Relaxed structures from a DFT study of an O vacancy near the interface of SiO2 on the polar faces of 4H-SiC

They can include metastable forms and reference structures, such as a clean host or a free molecule. Learned potentials proposed many of the starting structures, and made any amorphous part.

A reaction's end (C91FH9O62Si120), relaxed in r2SCAN:
283
Lattice="11.0972 0 0 -0.4268 11.089 0 -0.8096 0.6209 25.9901" pbc="T T T"
C 4.035 4.643 0.505
C 3.151 7.636 0.63
C 7.931 1.048 0.734
C 4.889 1.652 0.67
C 0.947 5.307 0.723
C 6.133 6.868 0.699
C 8.243 9.034 0.698
C 10.828 0.119 0.771
C 1.859 2.39 0.766
C 9.987 3.057 0.779
C 7.008 3.895 0.775
C 9.157 6.07 0.817
C 0.16 8.293 0.801
C 5.282 9.827 0.774
C 2.29 10.563 0.762
Si 2.731 5.862 1.167
Si 6.568 2.182 1.347
Si 3.594 2.912 1.25
Si 5.715 5.135 1.291
Si 7.829 7.327 1.349
Si 4.858 8.094 1.33
Si 1.872 8.823 1.345
Si 7.01 10.328 1.27
Si 1.436 0.668 1.384
Si 0.58 3.585 1.381
Si 8.713 4.321 1.391
Si -0.248 6.59 1.431
Si 9.958 9.503 1.373
Si 4.007 11.048 1.362
Si 9.608 1.371 1.493
C 2.736 5.847 3.122
C 6.578 2.155 3.234
C 3.602 2.905 3.17
C 5.714 5.114 3.191
C 7.862 7.322 3.231
C 4.866 8.077 3.213
C 1.891 8.808 3.231
C 7.02 10.316 3.189
C 4.02 11.038 3.24
C 1.454 0.672 3.261
C 9.587 1.392 3.327
C 0.603 3.613 3.26
C 8.721 4.357 3.261
C -0.235 6.574 3.284
C 9.985 9.523 3.255
Si 5.296 3.39 3.842
Si 2.325 4.131 3.822
Si 4.436 6.344 3.819
Si 1.484 7.074 3.848
Si 6.581 8.574 3.833
Si 6.158 0.432 3.858
Si 3.171 1.181 3.857
Si 0.197 1.899 3.918
Si 8.285 2.635 3.889
Si 10.432 4.846 3.889
Si 7.426 5.596 3.851
Si 9.57 7.806 3.884
Si 3.594 9.309 3.863
Si 0.606 10.029 3.878
Si 8.714 10.753 3.894
C 6.167 0.417 5.75
C 5.309 3.381 5.741
C 2.338 4.126 5.732
C 7.439 5.595 5.742
C 4.451 6.343 5.723
C 1.491 7.073 5.743
C 6.589 8.566 5.732
C 3.181 1.173 5.758
C 0.198 1.898 5.792
C 8.294 2.631 5.768
C 10.44 4.85 5.767
C 9.584 7.807 5.766
C 3.605 9.304 5.756
C 0.619 10.03 5.771
C 8.722 10.755 5.775
Si 1.48 0.669 6.401
Si 9.578 1.395 6.385
Si 6.584 2.137 6.375
Si 3.61 2.893 6.384
Si 0.638 3.629 6.38
Si 8.727 4.361 6.371
Si 5.728 5.11 6.357
Si 2.761 5.844 6.379
Si -0.217 6.578 6.369
Si 7.865 7.327 6.358
Si 4.884 8.067 6.366
Si 1.906 8.798 6.386
Si 10.01 9.532 6.396
Si 7.015 10.278 6.391
Si 4.035 11.026 6.387
C 8.74 4.356 8.247
C 5.735 5.108 8.239
C -0.203 6.58 8.245
C 7.874 7.331 8.233
C 1.487 0.67 8.291
C 9.585 1.391 8.257
C 6.589 2.126 8.257
C 3.62 2.885 8.283
C 0.652 3.627 8.258
C 2.767 5.84 8.276
C 4.896 8.062 8.259
C 1.915 8.797 8.275
C 10.02 9.534 8.28
C 7.024 10.279 8.281
C 4.043 11.021 8.282
Si 7.004 3.856 8.837
Si 9.174 6.112 8.827
Si 7.884 0.917 8.914
Si 4.892 1.652 8.937
Si 1.919 2.4 8.926
Si 10.05 3.105 8.852
Si 4.043 4.606 8.916
Si 1.063 5.344 8.912
Si 6.177 6.827 8.879
Si 3.199 7.564 8.91
Si 0.208 8.299 8.9
Si 8.307 9.045 8.901
Si 5.319 9.784 8.915
Si 2.341 10.522 8.914
Si -0.654 11.265 8.909
C 10.071 3.091 10.714
C 7.007 3.844 10.688
C 9.185 6.115 10.676
C 7.897 0.92 10.823
C 1.925 2.405 10.835
C 4.057 4.604 10.824
C 1.071 5.338 10.823
C 6.192 6.819 10.769
C 3.213 7.562 10.811
C 0.213 8.291 10.79
C 8.314 9.042 10.795
C 5.329 9.782 10.815
C 2.347 10.522 10.802
C -0.649 11.271 10.801
C 4.899 1.651 10.865
Si 8.753 4.351 11.108
Si 1.492 0.67 11.415
Si 5.793 5.087 11.386
Si -0.234 6.557 11.404
Si 7.904 7.293 11.385
Si 4.932 8.048 11.437
Si 1.92 8.793 11.414
Si 10.034 9.538 11.398
Si 7.039 10.277 11.437
Si 9.607 1.422 11.455
Si 6.627 2.159 11.451
Si 3.619 2.897 11.507
Si 0.624 3.617 11.466
Si 2.786 5.841 11.454
Si 4.045 10.999 11.474
C 8.768 4.334 12.832
C 1.502 0.667 13.274
C 5.844 5.07 13.265
C -0.25 6.528 13.31
C 7.932 7.262 13.28
C 1.918 8.789 13.288
C 10.046 9.55 13.266
C 7.048 10.277 13.325
C 9.61 1.447 13.433
C 6.648 2.17 13.382
C 0.592 3.618 13.427
C 2.814 5.855 13.36
C 4.968 8.034 13.352
C 4.054 10.979 13.395
C 3.606 2.912 13.478
Si 7.663 5.432 13.802
Si 9.625 7.807 13.849
Si 8.382 2.874 13.888
Si 10.223 4.788 13.865
Si 4.589 6.292 13.91
Si 1.459 7.072 13.908
Si 6.693 8.52 13.945
Si 0.652 10.03 13.885
Si 8.758 10.772 13.928
Si 6.201 0.425 13.975
Si 3.186 1.132 13.98
Si 0.251 1.86 14.008
Si 5.377 3.403 13.961
Si 3.625 9.2 13.969
Si 2.274 4.197 14.055
C 8.742 4.402 15.158
H 1.319 7.16 15.359
O 4.835 6.151 15.545
O 9.558 7.936 15.48
O 0.71 10.169 15.532
O 6.1 0.448 15.595
O 2.969 0.997 15.612
O 5.558 3.613 15.592
O 7.008 8.562 15.58
O 3.544 8.853 15.562
O 8.76 10.516 15.56
O 0.441 1.622 15.67
O 2.018 4.525 15.668
Si 8.503 9.002 16.117
Si 1.542 0.503 16.239
H 8.72 4.441 16.244
Si 5.227 4.898 16.517
Si 3.4 8.205 17.037
H 10.381 1.754 17.13
Si 2.454 5.172 17.1
O 2.59 6.792 17.121
Si 6.224 0.783 17.161
O 7.438 1.834 17.355
O 3.914 4.544 17.394
O 4.871 1.498 17.719
O 6.301 5.258 17.664
O 4.862 8.068 17.719
O 8.77 8.963 17.679
O 1.182 11.416 17.842
O 2.651 9.313 17.905
O 6.097 10.458 17.911
O 9.997 1.559 17.995
O 1.526 4.666 18.324
Si 8.593 2.192 18.43
O 8.722 3.817 18.573
Si 5.669 9.09 18.68
O 8.981 6.544 18.822
Si 1.633 10.159 18.817
Si 8.495 8.083 18.994
Si 4.515 2.227 19.129
H 0.53 9.255 19.096
O 2.961 2.654 19.272
Si 5.861 5.029 19.252
O 6.912 8.23 19.26
O 5.473 3.473 19.442
Si 8.675 5.117 19.547
Si 1.862 3.77 19.65
H 4.798 5.932 19.684
O 8.141 1.476 19.818
O 4.789 9.52 19.951
O 4.881 1.129 20.244
O 0.492 3.084 20.174
O 7.183 5.262 20.156
O 9.324 8.775 20.181
O 2.434 10.582 20.191
F -0.251 10.967 20.439
O 9.724 4.876 20.743
Si 3.996 10.731 20.652
O 2.399 4.723 20.88
Si 9.891 9.917 21.144
Si -0.538 3.612 21.319
Si 8.487 1.254 21.375
O 9.551 2.429 21.745
O 8.702 10.871 21.664
O 0.99 6.761 21.78
O 7.116 1.262 22.243
Si 1.612 5.304 22.181
O -0.332 9.116 22.238
O 4.484 10.678 22.2
O 0.398 4.242 22.51
Si 0.139 7.682 22.808
Si 5.526 11.572 23.077
O 9.917 6.817 23.22
O 2.506 5.559 23.508
O 5.087 1.492 23.947
O 8.809 4.457 24.091
O 1.111 7.936 24.083
O 4.058 3.708 24.218
O 6.19 10.669 24.225
O 9.722 2.023 24.323
O 5.052 5.997 24.312
O 3.912 8.199 24.271
O 6.65 8.251 24.283
O 2.365 10.141 24.336
O -0.035 11.234 24.334
O 2.519 1.632 24.404
O 8.713 10.347 24.383
Si 9.556 5.875 24.477
Si 3.645 5.192 24.605
Si 3.977 2.232 24.797
Si 5.294 7.52 24.822
Si 2.421 8.584 24.776
Si 7.291 9.676 24.83
Si 1.458 11.329 24.912
Si 9.606 11.625 24.904
Si 8.763 3.124 25.045
O 7.403 2.155 25.325
O -0.122 5.668 25.283
O 8.509 6.753 25.358
H 0.975 3.022 25.661
H 6.232 4.502 25.67
H -0.666 8.869 25.696
H 4.444 10.465 25.671

A reaction's end (C91FH9O62Si120), relaxed in r2SCAN:
283
Lattice="11.0972 0 0 -0.4268 11.089 0 -0.8096 0.6209 25.9901" pbc="T T T"
C 4.079 4.639 0.49
C 4.963 1.638 0.636
C 3.187 7.631 0.61
C 7.984 1.055 0.721
C 1.906 2.389 0.748
C 0.992 5.313 0.711
C 6.176 6.87 0.687
C 8.298 9.036 0.689
C 10.873 0.121 0.756
C 10.034 3.065 0.774
C 7.052 3.899 0.766
C 9.205 6.08 0.795
C 0.203 8.298 0.791
C 5.322 9.823 0.772
C 2.334 10.569 0.758
Si 3.649 2.902 1.219
Si 2.772 5.859 1.158
Si 6.619 2.184 1.341
Si 5.755 5.137 1.281
Si 7.872 7.329 1.339
Si 4.894 8.091 1.32
Si 1.914 8.822 1.334
Si 7.053 10.331 1.256
Si 1.478 0.673 1.377
Si 0.625 3.59 1.37
Si 8.757 4.33 1.375
Si -0.206 6.593 1.425
Si 10.002 9.506 1.368
Si 4.057 11.052 1.356
Si 9.652 1.378 1.482
C 2.764 5.848 3.115
C 6.61 2.157 3.228
C 3.635 2.902 3.152
C 8.749 4.364 3.25
C 5.741 5.116 3.184
C 7.889 7.324 3.223
C 4.891 8.076 3.206
C 1.919 8.809 3.223
C 10.014 9.527 3.249
C 7.048 10.318 3.179
C 4.049 11.041 3.234
C 1.482 0.674 3.254
C 9.616 1.394 3.318
C 0.633 3.615 3.251
C -0.208 6.577 3.279
Si 5.322 3.391 3.834
Si 2.355 4.13 3.813
Si 7.45 5.599 3.845
Si 4.461 6.345 3.815
Si 1.51 7.075 3.844
Si 6.604 8.576 3.827
Si 6.185 0.434 3.854
Si 3.199 1.183 3.851
Si 0.223 1.902 3.913
Si 8.312 2.639 3.881
Si 10.458 4.849 3.883
Si 9.594 7.808 3.88
Si 3.62 9.31 3.858
Si 0.632 10.03 3.874
Si 8.739 10.756 3.889
C 6.177 0.419 5.748
C 5.32 3.383 5.737
C 2.351 4.127 5.728
C 7.449 5.598 5.738
C 4.461 6.345 5.722
C 1.501 7.075 5.742
C 6.597 8.568 5.729
C 3.192 1.175 5.755
C 0.208 1.9 5.788
C 8.305 2.634 5.763
C 10.45 4.851 5.763
C 9.592 7.809 5.764
C 3.615 9.306 5.754
C 0.629 10.032 5.769
C 8.731 10.757 5.772
Si 1.488 0.671 6.401
Si 9.585 1.398 6.383
Si 6.592 2.14 6.375
Si 3.619 2.894 6.385
Si 0.647 3.63 6.379
Si 8.734 4.363 6.369
Si 5.735 5.113 6.358
Si 2.769 5.845 6.38
Si -0.21 6.58 6.369
Si 7.87 7.329 6.359
Si 4.891 8.069 6.368
Si 1.914 8.8 6.388
Si 10.017 9.534 6.396
Si 7.021 10.28 6.392
Si 4.043 11.028 6.389
C 8.732 4.358 8.247
C 5.727 5.112 8.243
C -0.211 6.582 8.246
C 7.862 7.333 8.236
C 1.481 0.671 8.292
C 9.578 1.392 8.256
C 6.582 2.128 8.259
C 3.614 2.886 8.286
C 0.646 3.628 8.259
C 2.761 5.842 8.28
C 4.887 8.065 8.265
C 1.908 8.798 8.279
C 10.012 9.536 8.281
C 7.014 10.281 8.285
C 4.035 11.022 8.287
Si 6.992 3.859 8.841
Si 9.162 6.114 8.829
Si 7.874 0.919 8.917
Si 4.882 1.652 8.945
Si 1.91 2.401 8.931
Si 10.04 3.108 8.853
Si 4.033 4.607 8.923
Si 1.053 5.346 8.914
Si 6.162 6.832 8.891
Si 3.188 7.566 8.92
Si 0.199 8.301 8.904
Si 8.296 9.046 8.904
Si 5.307 9.785 8.926
Si 2.331 10.523 8.922
Si -0.663 11.267 8.911
C 10.046 3.094 10.715
C 6.979 3.847 10.692
C 9.156 6.117 10.678
C 7.872 0.921 10.828
C 1.902 2.405 10.84
C 4.031 4.604 10.834
C 1.046 5.339 10.826
C 6.157 6.828 10.79
C 3.185 7.565 10.828
C 0.189 8.293 10.796
C 8.288 9.044 10.798
C 5.299 9.783 10.833
C 2.32 10.522 10.814
C -0.673 11.273 10.804
C 4.873 1.647 10.878
Si 8.726 4.353 11.111
Si 1.465 0.671 11.428
Si 5.764 5.089 11.399
Si -0.263 6.558 11.405
Si 7.873 7.297 11.392
Si 1.891 8.796 11.435
Si 10.006 9.54 11.4
Si 7.011 10.278 11.445
Si 9.581 1.425 11.459
Si 6.599 2.161 11.46
Si 3.593 2.893 11.519
Si 0.597 3.617 11.469
Si 2.758 5.84 11.466
Si 4.89 8.059 11.476
Si 4.011 10.996 11.499
C 8.728 4.335 12.836
C 1.462 0.668 13.289
C 5.803 5.074 13.28
C -0.295 6.528 13.306
C 7.886 7.266 13.287
C 1.867 8.791 13.314
C 10.001 9.553 13.266
C 7.004 10.277 13.332
C 9.572 1.45 13.436
C 6.609 2.171 13.394
C 0.552 3.616 13.426
C 2.772 5.853 13.372
C 4.9 8.051 13.423
C 4.001 10.976 13.428
C 3.567 2.907 13.494
Si 7.624 5.434 13.81
Si 9.582 7.809 13.847
Si 8.344 2.875 13.894
Si 10.184 4.788 13.866
Si 4.543 6.292 13.939
Si 1.408 7.066 13.914
Si 0.598 10.033 13.903
Si 8.713 10.775 13.928
Si 6.153 0.423 13.98
Si 3.138 1.132 14.015
Si 0.211 1.862 14.018
Si 5.336 3.405 13.978
Si 6.644 8.522 13.965
Si 2.233 4.191 14.058
Si 3.54 9.213 14.073
C 8.707 4.405 15.162
H 1.246 7.137 15.361
O 9.518 7.941 15.476
O 6.036 0.429 15.597
O 5.508 3.614 15.609
O 4.79 6.155 15.567
O 6.965 8.562 15.598
O 0.624 10.178 15.551
O 8.714 10.522 15.559
O 2.902 0.984 15.651
O 0.395 1.63 15.682
O 1.966 4.491 15.669
O 3.306 8.962 15.699
Si 8.465 9.008 16.114
H 8.687 4.447 16.248
Si 1.469 0.494 16.281
Si 5.171 4.901 16.534
H 10.358 1.748 17.079
Si 2.387 5.146 17.1
O 2.466 6.757 17.099
Si 6.195 0.754 17.159
Si 3.057 8.268 17.172
O 7.399 1.821 17.306
O 3.856 4.548 17.405
O 6.244 5.267 17.679
O 8.745 8.963 17.671
O 4.849 1.431 17.768
O 4.532 8.222 17.841
O 9.963 1.524 17.934
O 6.091 10.425 17.885
O 1.069 11.4 17.892
O 2.002 9.055 18.134
O 1.475 4.628 18.325
Si 8.564 2.164 18.373
O 8.692 3.781 18.533
O 8.889 6.468 18.712
Si 5.591 9.102 18.684
Si 8.437 8.011 18.932
Si 4.472 2.2 19.149
O 6.832 8.16 19.144
Si 1.308 10.232 19.063
O 2.903 2.58 19.21
Si 5.82 5.02 19.267
O 5.402 3.471 19.431
Si 8.639 5.073 19.512
Si 1.828 3.704 19.624
H 4.777 5.935 19.721
O 8.119 1.445 19.754
O 4.84 9.592 20.01
O 0.433 3.06 20.117
O 9.345 8.606 20.112
O 7.159 5.211 20.156
O 2.428 10.57 20.226
O 4.83 1.168 20.331
Si -0.722 9.768 20.61
O 9.707 4.865 20.702
Si 3.98 10.751 20.71
O 2.424 4.594 20.873
O 9.371 10.976 21.114
Si 8.713 1.102 21.212
Si -0.561 3.594 21.285
O 9.513 2.427 21.717
O 1.077 6.666 21.724
F 1.173 1.015 21.871
O -0.051 9.071 21.946
O 7.408 0.803 22.165
Si 1.646 5.208 22.163
O 4.501 10.657 22.249
O 0.385 4.201 22.481
H 0.782 0.732 22.677
Si 0.253 7.672 22.689
Si 5.651 11.498 23.041
O 10.004 6.876 23.184
O 2.531 5.466 23.499
O 5.277 1.581 23.798
O 1.19 7.928 23.997
O 8.87 4.501 24.088
O 4.175 3.71 24.225
O 9.792 2.062 24.315
O 5.083 6.012 24.291
O 3.966 8.217 24.259
O 6.705 8.254 24.268
O 2.394 10.131 24.332
O 8.743 10.397 24.325
O 6.185 10.659 24.308
O 0.032 11.306 24.306
O 2.671 1.596 24.376
Si 9.629 5.929 24.441
Si 3.696 5.175 24.591
Si 4.137 2.208 24.734
Si 2.465 8.572 24.749
Si 5.341 7.528 24.807
Si 7.345 9.679 24.825
Si 1.54 11.343 24.92
Si 9.644 11.656 24.891
Si 8.821 3.159 25.033
O 7.472 2.165 25.312
O -0.064 5.694 25.266
O 8.585 6.801 25.339
H 1.012 3.019 25.643
H 6.269 4.504 25.661
H -0.628 8.867 25.686
H 4.479 10.455 25.669

A reaction's end (C91FH9O62Si120), relaxed in r2SCAN:
283
Lattice="11.0972 0 0 -0.4268 11.089 0 -0.8096 0.6209 25.9901" pbc="T T T"
C 4.036 4.641 0.505
C 3.152 7.636 0.629
C 7.933 1.048 0.733
C 4.891 1.65 0.67
C 0.949 5.306 0.723
C 6.134 6.867 0.699
C 8.244 9.033 0.698
C 10.828 0.119 0.768
C 1.86 2.389 0.766
C 9.988 3.056 0.779
C 7.009 3.894 0.775
C 9.159 6.07 0.815
C 0.161 8.293 0.801
C 5.283 9.826 0.774
C 2.291 10.563 0.762
Si 3.595 2.911 1.25
Si 2.733 5.861 1.166
Si 6.569 2.181 1.347
Si 5.716 5.135 1.291
Si 7.831 7.326 1.348
Si 4.859 8.093 1.329
Si 1.873 8.822 1.344
Si 7.011 10.328 1.268
Si 1.437 0.667 1.382
Si 0.581 3.585 1.381
Si 8.715 4.321 1.388
Si -0.247 6.589 1.43
Si 9.959 9.503 1.371
Si 4.008 11.047 1.363
Si 9.609 1.371 1.491
C 2.737 5.847 3.122
C 6.579 2.154 3.233
C 3.603 2.905 3.17
C 5.715 5.114 3.192
C 7.863 7.321 3.23
C 4.866 8.077 3.213
C 1.891 8.807 3.231
C 7.02 10.316 3.188
C 4.02 11.038 3.24
C 1.455 0.671 3.261
C 9.587 1.391 3.326
C 0.603 3.613 3.26
C 8.722 4.357 3.26
C -0.234 6.574 3.284
C 9.986 9.523 3.254
Si 5.297 3.39 3.841
Si 2.326 4.13 3.821
Si 4.437 6.344 3.818
Si 1.485 7.074 3.847
Si 6.581 8.574 3.832
Si 6.159 0.431 3.857
Si 3.172 1.181 3.856
Si 0.197 1.899 3.917
Si 8.286 2.635 3.887
Si 10.432 4.846 3.888
Si 7.426 5.596 3.85
Si 9.571 7.806 3.883
Si 3.595 9.309 3.862
Si 0.606 10.028 3.876
Si 8.715 10.753 3.893
C 6.167 0.417 5.75
C 5.309 3.38 5.741
C 2.338 4.126 5.732
C 7.439 5.595 5.742
C 4.451 6.343 5.723
C 1.491 7.073 5.743
C 6.589 8.565 5.731
C 3.181 1.173 5.758
C 0.197 1.898 5.792
C 8.294 2.631 5.768
C 10.44 4.85 5.767
C 9.584 7.807 5.765
C 3.605 9.304 5.756
C 0.618 10.03 5.771
C 8.722 10.755 5.774
Si 1.479 0.669 6.401
Si 9.578 1.395 6.384
Si 6.584 2.137 6.375
Si 3.61 2.893 6.383
Si 0.638 3.629 6.38
Si 8.726 4.361 6.37
Si 5.728 5.11 6.356
Si 2.761 5.844 6.378
Si -0.217 6.578 6.368
Si 7.866 7.327 6.358
Si 4.884 8.067 6.365
Si 1.906 8.798 6.385
Si 10.009 9.532 6.395
Si 7.015 10.278 6.39
Si 4.035 11.026 6.386
C 8.74 4.356 8.248
C 5.734 5.108 8.239
C -0.204 6.58 8.245
C 7.873 7.331 8.233
C 1.486 0.67 8.291
C 9.585 1.391 8.257
C 6.589 2.126 8.258
C 3.619 2.885 8.283
C 0.652 3.627 8.259
C 2.767 5.839 8.276
C 4.896 8.062 8.259
C 1.914 8.797 8.275
C 10.019 9.535 8.28
C 7.023 10.279 8.281
C 4.042 11.021 8.282
Si 7.003 3.856 8.837
Si 9.174 6.112 8.827
Si 7.883 0.917 8.914
Si 4.891 1.653 8.936
Si 1.918 2.4 8.926
Si 10.049 3.105 8.853
Si 4.043 4.606 8.916
Si 1.062 5.345 8.911
Si 6.177 6.827 8.878
Si 3.198 7.564 8.909
Si 0.207 8.299 8.899
Si 8.306 9.045 8.901
Si 5.319 9.784 8.914
Si 2.341 10.523 8.913
Si -0.655 11.265 8.909
C 10.069 3.091 10.715
C 7.005 3.844 10.688
C 9.184 6.115 10.677
C 7.895 0.92 10.824
C 1.924 2.406 10.835
C 4.055 4.604 10.825
C 1.069 5.339 10.824
C 6.192 6.819 10.768
C 3.213 7.563 10.81
C 0.211 8.291 10.79
C 8.313 9.042 10.796
C 5.328 9.783 10.815
C 2.345 10.523 10.802
C -0.651 11.271 10.802
C 4.897 1.651 10.865
Si 8.752 4.351 11.108
Si 1.49 0.671 11.415
Si 5.792 5.087 11.386
Si -0.236 6.558 11.406
Si 7.903 7.293 11.387
Si 4.932 8.048 11.434
Si 1.917 8.794 11.41
Si 10.031 9.537 11.399
Si 7.038 10.278 11.439
Si 9.605 1.422 11.456
Si 6.625 2.16 11.452
Si 3.617 2.897 11.507
Si 0.622 3.618 11.466
Si 2.784 5.841 11.454
Si 4.044 11 11.472
C 8.767 4.335 12.833
C 1.5 0.668 13.275
C 5.842 5.07 13.267
C -0.253 6.53 13.313
C 7.931 7.263 13.283
C 4.969 8.034 13.348
C 1.915 8.79 13.283
C 10.043 9.55 13.269
C 7.046 10.277 13.328
C 9.607 1.447 13.434
C 6.645 2.171 13.384
C 0.59 3.619 13.427
C 2.812 5.856 13.359
C 4.052 10.981 13.395
C 3.604 2.912 13.48
Si 7.661 5.433 13.804
Si 8.38 2.874 13.889
Si 10.221 4.789 13.866
Si 4.587 6.293 13.909
Si 1.457 7.073 13.907
Si 9.623 7.808 13.857
Si 6.692 8.521 13.949
Si 0.65 10.029 13.882
Si 8.755 10.771 13.933
Si 6.199 0.427 13.976
Si 3.184 1.133 13.981
Si 0.247 1.862 14.005
Si 5.374 3.405 13.964
Si 3.625 9.199 13.956
Si 2.271 4.199 14.056
C 8.741 4.401 15.159
H 1.319 7.163 15.358
O 4.827 6.154 15.546
O 9.554 7.94 15.489
O 3.544 8.839 15.545
O 0.707 10.168 15.532
O 6.095 0.452 15.597
O 2.964 0.996 15.615
O 5.549 3.615 15.595
O 7.006 8.565 15.584
O 8.758 10.516 15.565
O 0.435 1.625 15.67
O 2.012 4.53 15.669
Si 8.499 9.004 16.132
Si 1.532 0.505 16.229
H 8.719 4.439 16.246
Si 5.22 4.901 16.52
Si 3.409 8.194 17.016
H 10.373 1.758 17.138
Si 2.443 5.177 17.103
O 2.574 6.8 17.127
Si 6.221 0.783 17.163
O 7.436 1.831 17.36
O 3.905 4.554 17.398
O 4.867 1.501 17.721
O 6.297 5.255 17.667
O 4.861 8.052 17.706
O 8.754 8.974 17.697
O 1.164 11.412 17.84
O 2.7 9.35 17.868
O 6.082 10.454 17.911
O 9.996 1.556 18.005
O 1.517 4.665 18.326
Si 8.59 2.194 18.438
O 8.725 3.818 18.572
Si 5.655 9.081 18.672
O 8.967 6.551 18.809
Si 1.7 10.183 18.775
Si 8.477 8.088 19.014
Si 4.509 2.234 19.128
F 0.527 9.172 19.078
O 6.883 8.209 19.247
O 2.951 2.649 19.265
Si 5.863 5.033 19.258
O 5.463 3.479 19.448
Si 8.679 5.127 19.54
Si 1.857 3.769 19.652
H 4.803 5.939 19.69
O 8.137 1.48 19.824
O 4.757 9.516 19.933
O 4.868 1.131 20.244
O 0.49 3.077 20.182
O 7.189 5.255 20.158
O 2.417 10.597 20.178
O 9.223 8.764 20.251
H -0.289 10.87 20.404
O 9.744 4.901 20.725
Si 3.993 10.733 20.65
O 2.401 4.717 20.88
Si 9.931 9.937 21.102
Si -0.542 3.631 21.318
Si 8.496 1.262 21.382
O 9.526 2.471 21.746
O 8.761 10.915 21.677
O 1.004 6.762 21.777
O 7.115 1.251 22.24
Si 1.616 5.307 22.181
O -0.311 9.119 22.22
O 4.48 10.673 22.195
O 0.398 4.25 22.51
Si 0.145 7.69 22.795
Si 5.527 11.566 23.076
O 9.928 6.816 23.216
O 2.512 5.552 23.508
O 5.083 1.484 23.942
O 8.812 4.461 24.093
O 1.114 7.933 24.079
O 4.069 3.706 24.22
O 6.185 10.661 24.223
O 9.722 2.023 24.319
O 5.054 5.996 24.313
O 3.914 8.199 24.271
O 6.653 8.246 24.284
O 2.368 10.142 24.336
O -0.034 11.235 24.334
O 2.52 1.633 24.405
O 8.712 10.348 24.384
Si 9.564 5.879 24.473
Si 3.65 5.189 24.606
Si 3.98 2.229 24.797
Si 5.295 7.519 24.823
Si 2.421 8.583 24.773
Si 7.293 9.673 24.828
Si 1.459 11.329 24.913
Si 9.606 11.625 24.9
Si 8.765 3.125 25.043
O 7.404 2.156 25.323
O -0.117 5.666 25.284
O 8.519 6.759 25.357
H 0.975 3.022 25.661
H 6.232 4.501 25.67
H -0.664 8.868 25.696
H 4.444 10.464 25.671
